Relaxed surfaces of ZrGeTe4 (Cmc21)

Miller indices refer to the conventional cell with roughly a = 4.0 Å, b = 16.1 Å, c = 11.0 Å. A slab's termination, or an adsorbate's site, needn't be the most stable one. Unless it was free, the lattice is the bulk crystal's, which may come from another functional.

A (010) slab (4 Ge, 16 Te and 4 Zr atoms), relaxed in r2SCAN+D4:
24
Lattice="4.0135 0 0 0 11.0976 0 0 0 30.6879" pbc="T T F"
Te 0 0.245 7.528
Te 0 8.922 8.787
Te 2.007 2.93 9.14
Zr 2.007 10.971 9.682
Te 2.007 6.278 10.8
Ge 0 3.302 10.89
Ge 2.007 8.847 11.597
Te 0 0.734 11.705
Zr 0 5.429 12.824
Te 0 8.472 13.341
Te 2.007 3.375 13.68
Te 2.007 5.768 14.999
Te 2.007 0.219 15.688
Te 2.007 8.924 17.008
Te 0 2.923 17.347
Zr 0 10.978 17.864
Te 0 6.283 18.982
Ge 2.007 3.298 19.091
Ge 0 8.851 19.798
Te 2.007 0.73 19.888
Zr 2.007 5.423 21.006
Te 2.007 8.478 21.547
Te 0 3.373 21.901
Te 0 5.794 23.16

A (041) slab (6 Ge, 24 Te and 6 Zr atoms), relaxed in r2SCAN+D4 with the first 16 atoms held:
36
Lattice="4.0135 0 0 2.0068 23.6565 0 0 0 27.7989" pbc="T T F"
Te 4.014 9.095 11.963
Ge 4.014 15.511 12.2
Te 4.014 21.502 12.211
Te 4.014 12.82 12.34
Te 2.007 0.548 12.619
Te 2.007 4.2 13.405
Zr 4.014 6.424 13.497
Ge 2.007 10.063 13.463
Te 2.007 15.749 13.969
Zr 2.007 12.721 14.537
Te 2.007 7.925 15.104
Te 4.014 19.235 15.18
Te 2.007 22.34 15.803
Ge 4.014 5.099 16.04
Te 4.014 11.09 16.05
Te 4.014 2.408 16.18
Te 2.007 16.425 7.52
Te 4.014 19.494 8.114
Ge 2.007 2.261 8.296
Te 4.014 23.195 8.518
Te 2.007 14.59 9.538
Ge 2.007 20.472 9.616
Zr 4.014 16.825 9.667
Te 4.014 2.521 10.114
Zr 2.007 23.166 10.67
Te 2.007 18.323 11.265
Te 2.007 6.006 11.363
Te 4.014 13.792 16.46
Zr 2.007 19.782 17.283
Ge 4.014 23.287 17.334
Te 4.014 17.578 17.384
Te 2.007 5.347 17.817
Zr 2.007 2.311 18.376
Te 4.014 21.123 18.996
Te 4.014 0.705 19.939
Te 4.014 3.412 20.261
